Relaxed crystal structures

GeSi9 (I-4), relaxed in r2SCAN:
{"group": "I-4", "cell": {"a": 8.632, "c": 5.46}, "sites": [["Ge", "2a", 0, 0, 0], ["Si", "2c", 0, 0.5, 0.25], ["Si", "8g", 0.1991, 0.4, -0.0002], ["Si", "8g", 0.2026, 0.8985, 0.2544]]}
